Relaxed surfaces of NdN3H10S3O11 (P-1)

Miller indices refer to the conventional cell with roughly a = 8.0 Å, b = 9.3 Å, c = 9.4 Å, alpha = 117.5°, beta = 95.3°, gamma = 92.4°. A slab's termination, or an adsorbate's site, needn't be the most stable one. Unless it was free, the lattice is the bulk crystal's, which may come from another functional.

A (010) slab (40 H, 12 N, 4 Nd, 44 O and 12 S atoms), relaxed in r2SCAN+rVV10:
112
Lattice="7.8221 0 0 0.8119 9.1559 0 0 0 31.1782" pbc="T T F"
H 1.277 0.368 7.87
H 2.253 7.988 7.899
H 7.243 3.799 8.229
O 2.658 8.813 8.195
N 6.585 3.033 8.379
H 5.657 3.452 8.45
H 5.353 6.797 8.648
N 6.119 7.462 8.727
O 7.972 5.822 8.769
H 5.819 8.344 9.132
O 4.418 4.839 9.253
O 0.363 1.613 9.595
S 7.345 6.83 9.602
H 1.454 4.749 9.696
S 6.915 2.319 9.813
O 3.09 6.714 9.928
O 8.189 8.003 9.868
O 5.797 1.438 10.097
H 2.733 2.555 10.09
O 3.062 1.635 10.197
H 4.036 1.672 10.26
N 2.195 4.371 10.295
S 3.523 5.349 10.268
Nd 2.407 8.912 10.713
O 7.102 3.354 10.848
O 6.85 6.28 10.87
H 1.863 4.254 11.252
O 4.052 5.249 11.634
O 4.539 8.53 11.764
H 6.113 0.068 11.965
O 0.768 1.095 12.514
O 1.73 7.403 12.489
Nd 6.235 4.75 12.615
H 3.82 2.798 12.84
O 4.793 2.804 12.815
N 5.729 0.172 12.903
H 5.128 1.881 12.911
O 2.034 3.112 12.97
S 5.189 8.391 13.072
S 0.958 2.244 13.418
O 5.579 7.012 13.359
O 8.261 5.684 13.564
H 7.247 9.09 13.603
O 7.518 2.923 13.684
S 1.284 6.859 13.775
H 3.18 5.715 13.937
O 4.441 8.966 14.17
N 2.601 6.254 14.582
O 0.718 7.857 14.662
H 2.157 0.992 14.807
N 1.417 1.693 14.897
O 5.318 4.758 14.859
H 3.158 7.034 14.935
H 0.609 1.309 15.397
H 5.257 3.955 15.419
H 5.556 5.532 15.425
H 1.959 3.216 15.753
H 2.257 4.793 15.759
H 6.905 7.439 15.781
H 4.357 1.714 16.244
O 2.197 3.99 16.319
N 6.098 7.055 16.281
H 5.358 7.756 16.371
O 6.797 0.891 16.516
N 4.913 2.494 16.596
O 3.886 8.938 17.008
H 4.335 3.033 17.241
S 6.23 1.889 17.403
O 7.818 5.825 17.494
O 7.075 3.064 17.615
H 1.079 8.814 17.575
O 1.935 1.736 17.819
S 6.556 6.504 17.76
S 2.325 0.357 18.107
O 5.48 5.636 18.208
H 3.695 5.95 18.338
H 2.387 6.867 18.267
N 1.785 8.576 18.275
O 2.721 5.944 18.363
Nd 1.28 3.998 18.563
O 5.784 1.345 18.689
O 6.746 7.653 18.664
H 1.402 8.68 19.214
O 2.975 0.218 19.414
O 3.463 3.499 19.544
H 5.651 4.494 19.926
O 0.665 2.468 20.308
O 8.235 5.394 20.33
Nd 5.919 8.992 20.465
S 3.992 3.399 20.91
N 5.32 4.378 20.883
H 3.478 7.076 20.919
O 4.453 7.113 20.981
H 4.782 6.193 21.088
O 1.718 7.31 21.081
O 4.424 2.034 21.25
O 7.148 0.745 21.31
S 0.599 6.429 21.365
H 6.06 3.999 21.482
S 7.991 1.918 21.576
O 7.152 7.135 21.583
O 3.096 3.91 21.925
H 1.696 0.404 22.046
O 7.365 2.926 22.409
N 1.395 1.286 22.451
H 2.161 1.951 22.53
H 1.857 5.296 22.728
N 0.929 5.715 22.799
H 8.093 4.95 22.949
O 5.668 9.091 22.983
H 5.261 0.76 23.279
H 6.237 8.38 23.309

A (10-1) slab (40 H, 12 N, 4 Nd, 44 O and 12 S atoms), relaxed in r2SCAN+rVV10:
112
Lattice="9.0849 0 0 -4.5269 10.6057 0 0 0 29.8736" pbc="T T F"
O 1.21 7.295 7.73
H 0.114 4.822 7.861
N 0.566 5.027 8.748
H 1.51 4.644 8.751
H 1.179 9.71 8.787
S 0.68 6.697 8.925
H -0.398 9.313 9.046
H 5.59 2.442 9.226
N 0.303 10.04 9.183
O -0.661 7.129 9.276
O 5.735 3.3 9.644
H 4.843 3.698 9.705
H -0.219 4.017 10.071
O 1.629 6.784 10.06
O 3.122 3.912 10.255
O -0.451 3.309 10.718
O 6.045 0.805 10.786
H -1.61 7.513 10.816
S 0.458 10.393 10.777
H 0.397 3.002 11.12
O 3.691 0.238 11.224
O 0.898 9.201 11.532
O 6.507 5.304 11.557
O 4.685 6.913 11.572
S 3.029 3.831 11.7
H 2.349 1.711 11.756
N -1.978 7.668 11.763
Nd 6.634 2.851 11.95
H -2.347 8.613 11.89
N 1.962 2.62 12.022
S 5.985 6.527 12.152
Nd 2.398 7.421 12.159
O 4.328 3.519 12.32
O 2.416 4.992 12.348
O 8.377 1.224 12.527
O -3.363 10.306 12.682
H -0.557 7.28 12.831
O 3.437 9.457 12.858
H 1.708 2.622 13.012
S 4.359 10.577 13.084
O 0.297 7.114 13.303
O 5.939 6.501 13.606
O 5.663 1.459 13.736
O -1.396 3.931 13.841
H -1.183 10.216 13.838
H 0.343 9.591 13.854
H 0.161 6.429 13.996
O 2.912 6.897 14.425
N -0.342 10.105 14.406
N 8.927 0.086 14.733
H 5.208 4.803 14.734
H 3.383 6.057 14.674
H 5.737 7.815 14.7
S 4.757 1.011 14.798
O 0.565 2.921 14.907
H 3.909 3.743 14.855
H 0.22 0.993 15.019
O 3.564 1.814 14.966
S -0.628 3.725 15.076
N 4.287 4.65 15.141
H 3.479 10.538 15.14
H 2.95 7.526 15.173
H -3.781 9.284 15.2
O -3.309 8.445 15.448
N -0.055 5.237 15.467
H -0.558 8.912 15.878
O 5.526 0.805 16.032
H 0.786 5.126 16.036
H -0.74 5.751 16.02
O 7.552 3.277 16.138
O 2.749 8.84 16.268
O -0.694 8.227 16.57
S 4.328 4.764 16.79
H 2.422 2.114 16.862
O 5.25 5.884 17.016
H 0.16 8.061 17.043
O 2.966 5.035 17.192
O 4.838 3.512 17.347
O -2.813 10.35 17.526
O -0.199 1.216 17.554
Nd -2.795 7.92 17.714
S 2.702 8.815 17.721
Nd 6.581 1.885 17.924
N 2.168 2.115 17.852
H 1.95 6.728 17.984
H 1.781 3.024 18.118
N 1.58 7.673 18.11
S 1.101 0.905 18.174
O -1.296 6.14 18.341
O 4.002 8.428 18.301
O 2.181 10.037 18.316
O 0.438 4.497 18.65
H 3.733 1.733 18.753
O 7.17 3.93 19.087
S -0.855 4.948 19.097
H 1.213 7.828 19.058
O 4.58 1.427 19.156
O 1.008 0.823 19.619
H 4.349 0.719 19.803
O -2.026 8.557 19.814
H 8.372 1.038 20.168
O 7.479 1.436 20.23
H 7.624 2.294 20.647
O 0.264 8.212 20.598
N -0.7 5.301 20.69
H 0 6.028 20.827
S -1.078 8.644 20.949
H 2.619 0.092 21.123
H -1.576 5.631 21.087
N -0.963 10.314 21.126
H -0.512 10.52 22.012
O -1.607 8.046 22.144

A (01-1) slab (40 H, 12 N, 4 Nd, 44 O and 12 S atoms), relaxed in r2SCAN+rVV10:
112
Lattice="7.8221 0 0 0.9656 9.2869 0 0 0 32.2856" pbc="T T F"
O 2.67 5.904 7.83
H 6.144 6.002 8.43
H 1.585 0.738 9.107
N 2.369 0.094 9.174
S 2.36 5.871 9.227
O 4.165 1.792 9.291
H 2.97 3.722 9.279
O 5.949 6.153 9.359
H 4.974 6.287 9.448
H 3.074 8.464 9.532
H 1.359 3.88 9.613
O 1.018 6.414 9.554
O 8.018 2.325 9.804
N 2.279 4.295 9.767
S 3.578 0.714 10.061
O 3.39 6.496 10.074
O 5.437 8.849 10.277
H 5.414 2.544 10.502
O 7.181 0.393 10.973
S 7.456 1.841 11.041
Nd 7.262 7.474 10.972
N 6.066 2.696 11.281
O 3.076 1.21 11.351
H 2.821 4.071 11.424
H 6.328 4.574 11.741
O 6.435 5.486 12.09
O 0.395 2.153 12.249
H 5.628 2.406 12.155
O 3.173 3.862 12.33
H 3.907 6.682 12.277
O 1.304 7.015 12.411
H 3.253 4.715 12.808
H 6.643 5.421 13.055
N 3.557 6.528 13.223
O 6.493 8.073 13.152
O 2.588 8.878 13.252
Nd 2.389 1.921 13.525
S 2.223 7.477 13.456
O 4.576 0.899 13.844
H 4.269 6.781 13.91
S 6.1 8.911 14.293
O 1.055 3.775 14.506
H 6.946 0.854 14.676
O 6.541 3.055 14.662
N 7.13 5.458 14.842
O 1.764 7.195 14.804
H 7.942 6.076 14.946
H 4.765 3.186 15.045
O 3.794 3.255 15.001
N 6.469 0.082 15.14
S 7.594 3.907 15.186
O 5.265 8.173 15.216
H 8.076 8.595 15.322
H 6.387 5.751 15.483
O 1.544 1.085 15.643
H 3.469 3.866 15.698
H 5.823 0.991 16.587
O 7.748 3.771 16.643
H 3.87 8.392 16.803
H 2.181 5.548 16.963
S 1.698 0.95 17.099
N 2.823 4.774 17.146
O 4.993 5.97 17.07
H 4.527 1.67 17.241
O 5.498 1.602 17.285
H 2.316 8.068 17.339
N 3.128 8.686 17.444
O 8.494 6.948 17.482
O 2.751 1.801 17.624
H 2.346 4.003 17.61
O 0.415 1.081 17.779
S 4.158 5.233 17.992
O 4.716 3.958 18.442
H 5.988 7.363 18.375
Nd 6.903 2.935 18.761
S 8.035 6.666 18.829
O 7.67 5.265 19.033
O 3.764 6.07 19.133
N 6.7 7.616 19.062
H 3.614 8.723 19.231
H 6.039 0.142 19.478
O 1.131 7.129 19.874
O 6.119 0.994 19.955
O 1.075 2.704 20.036
H 6.351 7.461 20.009
H 3.664 2.451 20.13
O 3.823 8.658 20.196
H 2.964 0.283 20.545
H 6.471 0.786 20.861
O 6.216 3.646 20.934
N 3.226 2.161 21.004
S 1.836 3.015 21.245
O 2.111 4.464 21.313
Nd 2.996 6.67 21.314
H 3.878 2.313 21.784
O 4.821 5.295 22.008
S 5.714 4.142 22.225
O 6.868 7.648 22.211
N 7.013 0.562 22.518
O 1.274 2.531 22.482
H 0.111 0.977 22.672
O 1.417 7.729 22.731
H 7.183 5.679 22.754
H 5.284 7.856 22.838
O 4.309 7.99 22.927
H 6.322 1.135 23.007
O 5.127 3.064 22.994
N 6.923 4.763 23.112
S 7.898 8.272 23.059
H 7.707 4.118 23.178
H 4.114 8.141 23.856
O 7.588 8.239 24.456

A (11-1) slab (40 H, 12 N, 4 Nd, 44 O and 12 S atoms), relaxed in r2SCAN+rVV10:
112
Lattice="9.3369 0 0 3.9642 10.8287 0 0 0 29.4146" pbc="T T F"
H 4.883 3.178 7.833
N 5.256 3.139 8.775
H 5.778 2.268 8.951
H 3.432 6.884 9.404
O 6.153 7.412 9.363
N 3.718 7.851 9.535
O 6.98 0.945 9.575
O 3.381 4.573 9.562
H 6.614 4.455 9.689
O 3.159 2.188 9.918
S 4.071 3.353 9.9
H 6.864 5.971 9.893
H 12.339 8.419 9.993
H 9.714 1.847 10.108
O 6.998 5.09 10.319
S 5.156 7.933 10.274
O 5.316 9.371 10.558
S 6.577 0.129 10.706
O 10.956 9.577 10.71
O 5.123 0.276 10.961
O 0.638 1.475 10.957
O 4.836 3.406 11.15
H 1.7 4.468 11.252
Nd 2.778 0.272 11.382
H 9.136 1.142 11.372
O 5.124 7.153 11.54
N 7.41 0.809 11.993
H 7.102 1.768 12.15
N 10.754 4.337 12.223
O 7.567 9.127 12.376
H 1.69 3.406 12.536
Nd 5.915 5.073 12.545
H 8.846 4.069 12.611
O 11.168 6.753 12.601
H 7.244 0.273 12.844
O 7.943 3.769 12.845
O 7.654 6.779 12.947
O 1.253 0.059 13.234
O 3.46 1.71 13.164
O 3.611 5.216 13.19
S 2.167 5.469 13.176
H 3.305 8.085 13.207
H 4.682 10.079 13.435
H 9.886 7.817 13.521
S 7.692 8.145 13.456
H 7.99 3.309 13.724
O 5.474 2.935 13.777
H 1.114 0.731 13.926
N 3.921 8.546 13.88
S 4.576 1.835 14.117
H 4.758 7.994 14.056
N 9.192 8.278 14.119
H 9.429 9.262 14.259
O 5.291 0.598 14.353
O 10.931 5.21 14.496
O 6.765 8.413 14.547
O 0.954 2.307 14.868
O 6.125 5.51 14.919
O 11.764 10.122 15.062
H 7.627 1.458 15.156
N 7.864 2.442 15.295
S 12.48 8.885 15.298
H 2.961 2.726 15.358
N 3.798 2.174 15.535
H 6.605 9.989 15.488
O 11.582 7.785 15.638
H 9.066 7.411 15.691
H 7.17 2.903 15.894
H 3.037 0.641 15.98
S 9.364 2.575 15.958
H 4.414 2.635 16.208
S 5.552 5.251 16.239
O 4.108 5.504 16.225
O 6.466 10.661 16.181
O 4.259 9.01 16.25
O 9.402 3.941 16.467
O 9.113 6.951 16.57
H 9.811 10.447 16.571
O 5.888 3.967 16.814
H 8.21 6.651 16.804
Nd 11.141 5.647 16.869
H 6.029 7.314 16.878
O 9.488 1.593 17.038
N 6.302 6.383 17.191
H 9.954 8.952 17.264
N 9.646 9.911 17.422
O 2.595 3.567 17.875
H 7.919 9.578 18.043
Nd 4.941 10.448 18.032
H 6.019 6.252 18.163
O 2.883 7.314 18.264
O 7.081 9.245 18.457
O 11.933 10.444 18.454
O 6.1 1.143 18.705
S 10.478 10.591 18.708
O 2.403 1.349 18.857
S 2.563 2.787 19.141
O 10.058 5.63 19.096
H 7.342 8.873 19.307
H 4.717 2.301 19.422
H 10.192 4.749 19.521
S 3.648 7.367 19.514
O 4.56 8.532 19.497
H 10.442 6.265 19.726
O 10.075 9.775 19.84
N 4.001 2.869 19.88
O 4.338 6.147 19.852
H 4.287 3.836 20.011
O 1.566 3.308 20.052
H 11.278 8.452 20.464
N 11.8 7.581 20.639
H 2.836 7.542 21.581

A (010) slab (60 H, 18 N, 6 Nd, 66 O and 18 S atoms), relaxed in r2SCAN+rVV10 with the first 72 atoms held:
168
Lattice="7.8221 0 0 0.8119 9.1559 0 0 0 39.1393" pbc="T T F"
O 8.47 7.794 14.601
H 2.099 0.959 14.769
N 1.364 1.664 14.845
H 3.12 6.951 14.769
O 5.375 4.775 14.892
H 0.554 1.299 15.348
H 5.618 5.547 15.445
H 5.317 3.981 15.457
H 1.896 3.201 15.733
H 2.197 4.767 15.721
H 6.961 7.449 15.83
O 2.14 3.973 16.286
N 6.15 7.084 16.334
H 4.395 1.797 16.409
H 5.415 7.789 16.409
O 6.867 0.955 16.578
N 5.002 2.563 16.696
O 4.084 9.132 17.055
H 4.484 3.156 17.339
S 6.313 1.94 17.474
O 7.855 5.879 17.578
H 1.223 8.93 17.555
O 7.161 3.103 17.687
S 6.593 6.557 17.816
O 2.03 1.812 17.939
H 2.498 6.896 18.07
S 2.458 0.438 18.15
O 2.802 5.968 18.153
H 3.769 5.96 18.248
N 1.95 8.622 18.2
O 5.528 5.683 18.259
Nd 1.351 4.062 18.577
O 5.885 1.383 18.749
O 6.769 7.702 18.707
H 1.597 8.55 19.151
O 3.063 0.246 19.465
O 3.486 3.72 19.674
H 5.764 4.572 19.988
O 0.664 2.583 20.39
O 0.592 5.42 20.432
Nd 6.01 9.06 20.562
N 5.411 4.5 20.939
H 3.592 7.162 20.892
O 1.832 7.439 20.88
S 4.091 3.528 20.989
O 4.559 7.154 20.986
H 4.863 6.226 21.07
O 4.519 2.154 21.201
S 0.767 6.565 21.324
O 7.21 0.863 21.453
H 6.138 4.192 21.584
O 7.327 7.243 21.561
S 0.236 2.026 21.665
H 2.065 0.81 21.8
O 3.277 3.99 22.084
N 1.547 1.403 22.443
O 7.504 3.012 22.562
H 2.154 2.169 22.73
H 1.945 5.333 22.73
N 1.21 6.038 22.806
O 5.221 9.149 22.853
H 8.222 5.673 23.309
H 4.653 0.765 23.406
H 5.163 8.355 23.418
H 1.742 7.575 23.694
H 2.044 9.141 23.682
H 5.995 2.668 23.791
O 1.986 8.347 24.248
N 5.185 2.302 24.295
H 4.45 3.007 24.37
H 4.241 6.171 24.37
O 6.713 5.329 24.539
H 1.214 0.326 7.814
H 2.171 7.947 7.842
O 2.582 8.766 8.144
H 7.124 3.709 8.188
N 6.464 2.949 8.354
H 5.54 3.375 8.432
H 5.264 6.713 8.602
O 7.867 5.732 8.718
N 6.026 7.383 8.68
H 5.721 8.259 9.093
O 4.329 4.776 9.199
S 7.258 6.753 9.548
O 0.264 1.556 9.567
H 1.368 4.691 9.632
S 6.812 2.251 9.791
O 8.113 7.923 9.789
O 3.013 6.656 9.884
H 2.647 2.498 10.039
O 5.704 1.36 10.094
O 2.971 1.576 10.145
H 3.945 1.604 10.211
N 2.105 4.313 10.236
S 3.436 5.286 10.216
Nd 2.313 8.853 10.662
O 6.993 3.294 10.818
O 6.774 6.219 10.828
H 1.768 4.194 11.192
O 3.965 5.174 11.582
O 4.449 8.479 11.72
H 5.978 0.099 11.951
O 1.618 7.344 12.412
O 0.699 1.037 12.475
Nd 6.146 4.701 12.589
N 5.609 0.141 12.901
H 3.721 2.771 12.85
O 4.695 2.78 12.898
O 1.949 3.072 12.895
H 5.022 1.853 12.978
S 5.084 8.333 13.035
O 5.502 6.96 13.31
S 0.888 2.196 13.366
O 8.171 5.621 13.507
O 7.444 2.865 13.638
H 7.141 9.031 13.576
S 1.196 6.796 13.704
H 3.05 5.602 13.819
O 4.302 8.868 14.13
N 2.524 6.177 14.477
N 4.837 6.945 24.662
O 3.059 4.254 25.009
H 4.311 7.52 25.32
S 6.165 6.326 25.435
O 6.927 1.101 25.501
H 8.041 4.091 25.564
O 7.012 7.501 25.633
S 5.661 1.77 25.774
O 1.859 6.162 25.83
S 2.277 4.789 26.105
O 4.6 0.894 26.244
O 1.854 1.187 26.241
H 1.527 2.114 26.161
N 0.94 3.825 26.239
H 2.828 1.195 26.289
Nd 1.214 8.421 26.55
O 5.85 2.929 26.664
O 5.743 5.778 26.728
H 0.571 3.868 27.188
O 2.912 4.643 27.42
O 3.396 7.948 27.557
H 5.593 8.928 27.948
O 7.378 0.672 28.321
O 8.409 6.904 28.312
Nd 5.048 4.269 28.478
H 2.604 2.362 28.929
S 3.925 7.836 28.923
N 5.256 8.809 28.903
O 3.578 2.39 28.995
O 0.844 2.606 29.045
H 3.902 1.468 29.1
S 7.559 1.716 29.348
O 4.347 6.466 29.255
O 7.07 5.199 29.351
H 5.993 8.431 29.507
O 6.285 2.41 29.572
S 7.925 6.369 29.591
O 3.032 8.346 29.94
H 1.64 4.863 30.046
O 7.315 7.39 30.422
N 1.334 5.739 30.459
H 2.097 6.409 30.537
H 1.009 0.591 30.707
N 7.907 1.018 30.785
H 7.247 0.257 30.952
O 4.778 4.357 30.995
H 5.335 3.64 31.326
H 5.19 5.175 31.298

A (010) slab (40 H, 12 N, 4 Nd, 44 O and 12 S atoms), relaxed in r2SCAN+D4:
112
Lattice="7.8067 0 0 0.7391 9.1605 0 0 0 31.0717" pbc="T T F"
H 1.184 0.26 7.772
H 2.08 7.886 7.813
H 7.05 3.651 8.136
O 2.482 8.71 8.111
N 6.388 2.895 8.305
H 5.466 3.325 8.383
H 5.164 6.657 8.534
N 5.925 7.326 8.622
O 7.778 5.689 8.658
H 5.617 8.202 9.032
O 4.209 4.748 9.096
O 0.203 1.497 9.517
S 7.152 6.696 9.493
H 1.28 4.614 9.578
S 6.736 2.19 9.739
O 7.994 7.869 9.756
O 2.902 6.607 9.853
O 5.629 1.298 10.034
H 2.578 2.446 9.991
O 2.905 1.527 10.097
S 3.341 5.234 10.146
H 3.879 1.555 10.16
N 2.021 4.248 10.181
Nd 2.195 8.806 10.632
O 6.913 3.23 10.769
O 6.665 6.145 10.763
H 1.689 4.141 11.138
O 3.898 5.1 11.496
O 4.325 8.443 11.695
H 5.945 0.016 11.918
O 0.639 0.992 12.442
O 1.538 7.306 12.42
Nd 6.055 4.64 12.536
H 3.65 2.693 12.783
O 4.623 2.698 12.786
N 5.569 0.079 12.861
H 4.956 1.777 12.888
O 1.879 3.023 12.891
S 4.969 8.281 13.002
S 0.814 2.145 13.342
O 5.379 6.903 13.258
O 8.061 5.587 13.499
H 7.02 8.99 13.549
O 7.352 2.812 13.604
S 1.097 6.762 13.708
H 2.968 5.588 13.872
O 4.206 8.818 14.109
N 2.414 6.156 14.51
O 8.338 7.76 14.593
H 2.019 0.907 14.737
N 1.278 1.605 14.825
O 5.157 4.664 14.794
H 2.993 6.934 14.826
H 0.474 1.217 15.324
H 5.105 3.86 15.352
H 5.39 5.435 15.363
H 1.798 3.134 15.709
H 2.083 4.709 15.719
H 6.715 7.351 15.748
H 4.196 1.634 16.246
N 5.911 6.964 16.247
O 2.031 3.905 16.277
H 5.169 7.662 16.334
O 6.657 0.809 16.479
N 4.774 2.412 16.561
O 3.722 8.911 16.963
H 4.22 2.981 17.199
S 6.091 1.806 17.364
O 7.643 5.756 17.467
H 0.908 8.739 17.523
O 6.934 2.982 17.573
S 6.374 6.424 17.73
O 1.81 1.666 17.813
S 2.219 0.287 18.07
O 5.309 5.545 18.181
H 2.232 6.792 18.184
N 1.62 8.49 18.211
O 2.565 5.871 18.286
H 3.539 5.875 18.288
Nd 1.133 3.929 18.535
O 6.549 7.577 18.629
O 5.65 1.263 18.651
H 1.243 8.553 19.154
O 2.864 0.125 19.377
O 3.29 3.469 19.576
H 5.5 4.428 19.934
O 0.524 2.424 20.308
O 8.082 5.339 20.302
Nd 5.732 8.923 20.44
S 3.847 3.334 20.926
N 5.168 4.321 20.891
H 3.309 7.014 20.911
O 4.283 7.042 20.974
O 1.56 7.271 21.038
H 4.61 6.122 21.081
O 4.286 1.962 21.218
O 7.001 0.699 21.316
S 8.259 6.379 21.333
H 5.909 3.954 21.494
S 7.843 1.873 21.579
O 6.986 7.072 21.555
H 1.571 0.367 22.04
O 2.979 3.82 21.976
N 1.264 1.243 22.45
O 7.217 2.879 22.414
H 2.024 1.912 22.538
H 1.722 5.244 22.689
N 0.8 5.674 22.767
H 7.945 4.918 22.935
O 5.445 9.019 22.961
H 5.109 0.683 23.259
H 6.004 8.309 23.3

A (10-1) slab (40 H, 12 N, 4 Nd, 44 O and 12 S atoms), relaxed in r2SCAN+D4:
112
Lattice="9.0217 0 0 -4.5924 10.6196 0 0 0 29.9839" pbc="T T F"
O 1.029 7.234 7.744
H -0.104 4.77 7.882
H 1.314 4.585 8.73
N 0.371 4.969 8.757
H 0.994 9.681 8.792
S 0.494 6.639 8.938
H -0.576 9.251 9.037
N 0.109 9.99 9.183
H 5.442 2.418 9.255
O -0.847 7.075 9.285
O 5.576 3.275 9.678
H 4.68 3.663 9.735
H -0.365 3.948 10.093
O 1.439 6.722 10.076
O 2.954 3.855 10.277
O -0.586 3.24 10.744
O 5.861 0.77 10.803
H -1.77 7.479 10.844
S 0.242 10.337 10.78
H 0.265 2.934 11.14
O 3.525 0.126 11.217
O 0.716 9.157 11.532
O 6.333 5.262 11.629
O 4.487 6.842 11.618
S 2.855 3.777 11.721
H 2.208 1.647 11.765
N -2.126 7.635 11.793
H -2.497 8.578 11.92
N 1.809 2.548 12.038
Nd 6.451 2.797 11.995
S 5.792 6.484 12.204
Nd 2.199 7.366 12.181
O 4.153 3.485 12.35
O 2.218 4.929 12.361
O 8.19 1.158 12.579
O -3.522 10.296 12.778
H -0.735 7.247 12.869
O 3.235 9.398 12.894
H 1.563 2.536 13.028
S 4.123 10.537 13.146
O 0.114 7.079 13.349
O 5.75 6.485 13.656
O 5.459 1.384 13.761
O -1.556 3.859 13.918
H 0.078 9.538 13.901
H -1.455 10.151 13.925
H -0.024 6.393 14.038
O 2.725 6.842 14.449
N -0.596 10.05 14.467
H 3.201 6.01 14.703
N 8.716 0.025 14.795
S 4.566 0.948 14.836
H 5.027 4.735 14.806
H 5.489 7.778 14.778
H 3.716 3.693 14.894
O 3.374 1.75 15.008
O 0.416 2.87 14.976
H 0.074 0.927 15.09
S -0.776 3.672 15.148
N 4.095 4.595 15.189
H 2.73 7.462 15.206
H 3.192 10.505 15.178
H 5.018 9.23 15.281
N -0.206 5.19 15.517
O -3.527 8.397 15.534
H -0.779 8.847 15.946
O 5.346 0.761 16.066
H 0.652 5.089 16.059
H -0.88 5.701 16.083
O 7.352 3.236 16.223
O 2.469 8.755 16.328
O -0.916 8.16 16.635
S 4.096 4.702 16.838
H 2.227 2.084 16.956
O 4.985 5.842 17.09
H -0.067 7.993 17.115
O 2.719 4.944 17.206
O 4.622 3.462 17.405
O -0.363 1.135 17.634
O -3.021 10.311 17.623
Nd -3.002 7.874 17.803
S 2.428 8.755 17.78
N 1.981 2.072 17.946
Nd 6.361 1.823 17.989
H 1.695 6.662 18.064
H 1.582 2.973 18.219
N 1.324 7.605 18.19
S 0.935 0.843 18.263
O 3.733 8.398 18.366
O 1.886 9.978 18.355
O -1.519 6.082 18.452
H 3.525 1.686 18.844
O 0.265 4.494 18.767
H 0.967 7.76 19.14
O 4.375 1.38 19.24
O 6.951 3.85 19.181
S -1.045 4.902 19.204
O 0.836 0.765 19.707
H 4.155 0.672 19.891
O -2.241 8.517 19.908
H 8.132 0.957 20.249
O 7.235 1.345 20.306
H 7.369 2.202 20.729
O 0.044 8.164 20.698
N -0.912 5.25 20.8
H -0.226 5.989 20.947
S -1.297 8.6 21.046
H -1.796 5.559 21.192
N -1.173 10.27 21.227
H 2.476 0.035 21.254
H -0.698 10.469 22.102
O -1.832 8.005 22.24

A (01-1) slab (40 H, 12 N, 4 Nd, 44 O and 12 S atoms), relaxed in r2SCAN+D4:
112
Lattice="7.8067 0 0 1.0482 9.3122 0 0 0 32.1909" pbc="T T F"
O 2.565 6.028 7.736
H 6.065 6.155 8.347
H 1.409 0.883 9.043
N 2.191 0.236 9.101
S 2.26 6.016 9.134
O 3.981 1.935 9.234
H 2.831 3.856 9.216
O 5.861 6.289 9.277
H 4.885 6.417 9.358
H 2.977 8.628 9.444
H 1.222 4.047 9.528
O 0.931 6.588 9.459
O 7.864 2.463 9.739
N 2.147 4.446 9.691
S 3.406 0.84 9.988
O 3.303 6.626 9.974
O 5.351 8.996 10.165
H 5.249 2.691 10.428
O 6.994 0.528 10.876
Nd 7.16 7.627 10.891
S 7.285 1.972 10.964
N 5.906 2.843 11.202
O 2.925 1.302 11.298
H 2.664 4.203 11.359
H 6.201 4.729 11.656
O 6.32 5.637 12.01
H 5.469 2.565 12.079
O 8.038 2.261 12.183
H 3.809 6.803 12.225
O 3.004 3.981 12.264
O 1.216 7.163 12.327
H 3.105 4.827 12.746
H 6.515 5.562 12.975
O 6.4 8.242 13.07
N 3.45 6.651 13.167
O 2.497 9.009 13.206
S 2.121 7.61 13.39
Nd 2.221 2.036 13.466
O 4.379 1.004 13.836
H 4.158 6.896 13.858
S 6.012 9.038 14.241
O 0.885 3.874 14.456
H 6.761 0.971 14.619
O 6.352 3.182 14.614
O 1.64 7.318 14.727
N 6.971 5.578 14.784
O 3.618 3.399 14.931
H 7.789 6.186 14.89
H 4.586 3.319 14.986
N 6.302 0.188 15.078
S 7.412 4.024 15.137
O 5.205 8.263 15.155
H 8.003 8.731 15.236
H 6.229 5.887 15.415
O 1.411 1.187 15.599
H 3.294 3.997 15.638
H 5.681 1.081 16.553
O 7.565 3.891 16.592
H 3.795 8.503 16.776
H 2.021 5.659 16.955
O 4.819 6.128 17.036
S 1.563 1.055 17.054
N 2.674 4.89 17.113
H 4.389 1.759 17.205
O 5.358 1.679 17.26
H 2.235 8.204 17.301
N 3.053 8.812 17.407
O 8.384 7.073 17.464
O 2.624 1.896 17.577
H 2.215 4.107 17.572
O 0.284 1.204 17.735
S 4.012 5.352 17.95
H 5.866 7.494 18.332
O 4.596 4.075 18.355
Nd 6.755 3.042 18.725
S 7.903 6.78 18.801
O 7.527 5.381 18.985
N 6.574 7.74 19.024
O 3.624 6.148 19.121
H 3.509 8.829 19.216
H 5.871 0.251 19.445
O 5.972 1.097 19.927
O 1.001 7.227 19.864
O 0.937 2.818 20.008
H 6.215 7.588 19.966
H 3.507 2.513 20.112
O 3.703 8.754 20.181
H 2.774 0.349 20.535
H 6.312 0.875 20.832
O 6.051 3.776 20.893
N 3.07 2.235 20.989
S 1.691 3.106 21.227
O 1.982 4.55 21.314
Nd 2.864 6.763 21.3
H 3.727 2.387 21.763
O 4.673 5.394 22.026
S 5.569 4.238 22.203
O 6.721 7.764 22.217
N 6.829 0.632 22.5
O 1.111 2.615 22.452
H 7.753 1.032 22.663
H 7.047 5.763 22.747
O 1.287 7.802 22.732
H 5.139 7.973 22.832
O 4.163 8.102 22.914
H 6.145 1.222 22.975
O 4.995 3.143 22.956
H 7.567 4.195 23.148
N 6.785 4.842 23.09
S 7.764 8.375 23.056
H 3.959 8.235 23.844
O 7.459 8.362 24.454
